Relaxed surfaces of Fe14CoSi (Cmmm)

Miller indices refer to the conventional cell with roughly a = 5.7 Å, b = 8.0 Å, c = 8.0 Å. A slab's termination, or an adsorbate's site, needn't be the most stable one. Unless it was free, the lattice is the bulk crystal's, which may come from another functional.

A (001) slab (2 Co, 28 Fe and 2 Si atoms, net moment 77.7 μB), relaxed in r2SCAN with the first 16 atoms held:
32
Lattice="4.9398 0 0 -1.5944 4.6754 0 0 0 28.2073" pbc="T T F"
Fe 0 0 11.083
Fe 2.47 0 11.083
Fe -0.797 2.338 11.083
Fe 1.673 2.338 11.083
Fe 0.851 1.189 13.097
Fe 3.332 1.15 13.111
Fe 0.013 3.525 13.111
Fe 2.495 3.487 13.097
Si 0 0 15.096
Fe 2.47 0 15.096
Fe -0.797 2.338 15.096
Co 1.673 2.338 15.096
Fe 0.851 1.189 17.096
Fe 3.332 1.15 17.082
Fe 0.013 3.525 17.082
Fe 2.495 3.487 17.096
Si 0 0 7.089
Fe 2.47 0 7.063
Fe -0.797 2.338 7.063
Co 1.673 2.338 7.156
Fe 3.345 1.141 9.045
Fe 0.001 3.534 9.045
Fe 0.857 1.198 9.07
Fe 2.488 3.477 9.07
Fe 0 0 19.125
Fe 2.47 0 19.112
Fe -0.797 2.338 19.112
Fe 1.673 2.338 19.122
Fe 0.843 1.178 21.116
Fe 3.312 1.165 21.118
Fe 0.033 3.511 21.118
Fe 2.502 3.497 21.116

A (111) slab (3 Co, 42 Fe and 3 Si atoms, net moment 117.5 μB), relaxed in r2SCAN with the first 16 atoms held:
48
Lattice="4.9398 0 0 1.5944 9.2887 0 0 0 24.2876" pbc="T T F"
Fe 0 0 11.137
Fe 2.47 0 11.137
Fe 4.089 2.338 11.123
Fe 0.797 4.644 11.137
Co 3.267 4.644 11.137
Fe 4.927 6.958 11.11
Fe 1.607 2.331 11.164
Fe 2.445 6.95 11.15
Fe 4.089 5.794 13.136
Fe 0.851 1.142 13.178
Fe 3.332 1.173 13.151
Fe 2.47 3.468 13.157
Si 4.94 3.468 13.157
Fe 1.607 5.762 13.162
Fe 3.267 8.112 13.157
Fe 5.737 8.112 13.157
Fe 4.936 0.04 7.086
Fe 1.605 2.325 7.09
Fe 4.085 2.372 7.12
Fe 5.676 4.671 7.055
Fe 2.451 7.013 7.055
Fe 4.043 9.236 7.111
Fe 3.199 4.672 7.16
Co 4.927 6.967 7.231
Fe 0.805 1.174 9.115
Fe 3.27 1.167 9.101
Fe 2.443 3.497 9.126
Fe 4.931 3.525 9.102
Si 1.592 5.835 9.103
Fe 4.058 5.803 9.119
Fe 3.197 8.105 9.118
Fe 5.69 8.148 9.102
Co 1.647 2.299 15.154
Fe 4.12 2.289 15.187
Fe 0.832 4.597 15.2
Fe 3.316 4.603 15.161
Fe 2.487 6.937 15.192
Fe 4.953 6.941 15.192
Fe 1.631 9.271 15.197
Fe 4.11 9.287 15.169
Fe 2.43 3.392 17.14
Fe 0.911 1.139 17.154
Fe 4.902 3.404 17.211
Fe 1.666 5.744 17.19
Fe 4.131 5.757 17.181
Fe 3.401 8.133 17.199
Fe 5.886 8.091 17.177
Si 3.385 1.085 17.252

A (010) slab (3 Co, 42 Fe and 3 Si atoms, net moment 117.6 μB), relaxed in r2SCAN with the first 16 atoms held:
48
Lattice="5.749 0 0 0 8.0263 0 0 0 24.2155" pbc="T T F"
Fe 1.437 0 11.119
Fe 4.312 0 11.119
Fe 2.874 2.028 11.087
Fe 1.437 4.013 11.119
Fe 4.312 4.013 11.119
Fe 2.874 5.998 11.087
Fe 0 2.028 11.152
Fe 0 5.998 11.152
Fe 0 0 13.128
Fe 2.874 0 13.128
Fe 1.462 2.014 13.128
Fe 4.287 2.014 13.128
Si 0 4.013 13.128
Co 2.874 4.013 13.128
Fe 1.462 6.013 13.128
Fe 4.287 6.013 13.128
Fe 1.478 0 7.12
Fe 4.271 0 7.12
Fe 0 1.979 7.077
Fe 1.372 4.013 7.12
Fe 4.377 4.013 7.12
Fe 0 6.047 7.077
Fe 2.874 2.052 7.169
Fe 2.874 5.975 7.169
Fe 0 0 9.099
Fe 2.874 0 9.118
Fe 1.415 2.017 9.104
Fe 4.334 2.017 9.104
Co 0 4.013 9.112
Si 2.874 4.013 9.098
Fe 1.415 6.009 9.104
Fe 4.334 6.009 9.104
Fe 0 2.011 15.109
Fe 1.436 4.013 15.134
Fe 4.313 4.013 15.134
Fe 0 6.015 15.109
Fe 1.437 0 15.152
Fe 4.312 0 15.152
Fe 2.874 2.023 15.17
Fe 2.874 6.003 15.17
Co 0 4.013 17.047
Fe 0 0 17.145
Fe 1.432 2.022 17.136
Fe 4.317 2.022 17.136
Fe 1.432 6.004 17.136
Fe 4.317 6.004 17.136
Fe 2.874 0 17.154
Si 2.874 4.013 17.154

A (110) slab (3 Co, 42 Fe and 3 Si atoms, net moment 118.3 μB), relaxed in r2SCAN with the first 16 atoms held:
48
Lattice="4.9398 0 0 0 8.0263 0 0 0 27.0161" pbc="T T F"
Fe 0 0 11.745
Fe 2.47 0 11.745
Si 0 4.013 11.745
Fe 2.47 4.013 11.745
Fe 0.851 2.014 12.934
Fe 3.332 2.028 12.896
Fe 0.851 6.013 12.934
Fe 3.332 5.998 12.896
Fe 1.673 0 14.083
Fe 4.143 0 14.083
Co 1.673 4.013 14.083
Fe 4.143 4.013 14.083
Fe 2.495 2.014 15.232
Fe 2.495 6.013 15.232
Fe 0.013 2.028 15.271
Fe 0.013 5.998 15.271
Fe 1.446 0 7.112
Fe 3.917 0 7.116
Si 1.402 4.013 7.152
Fe 3.856 4.013 7.159
Fe 0.028 2.033 8.152
Fe 2.494 2.027 8.174
Fe 0.028 5.993 8.152
Fe 2.494 5.999 8.174
Fe 0.791 0 9.393
Fe 3.26 0 9.397
Fe 0.791 4.013 9.439
Co 3.275 4.013 9.435
Fe 1.612 2.025 10.586
Fe 4.088 2.011 10.552
Fe 1.612 6.002 10.586
Fe 4.088 6.016 10.552
Fe 0.879 0 16.423
Fe 3.349 0 16.421
Fe 0.882 4.013 16.419
Si 3.346 4.013 16.433
Fe 1.746 2.024 17.577
Fe 4.207 2.007 17.605
Fe 1.746 6.002 17.577
Fe 4.207 6.019 17.605
Co 0.066 4.013 18.747
Fe 0.047 0 18.843
Fe 2.508 0 18.806
Fe 2.538 4.013 18.83
Fe 3.522 1.974 19.888
Fe 1.055 2.068 19.851
Fe 1.055 5.958 19.851
Fe 3.522 6.052 19.888
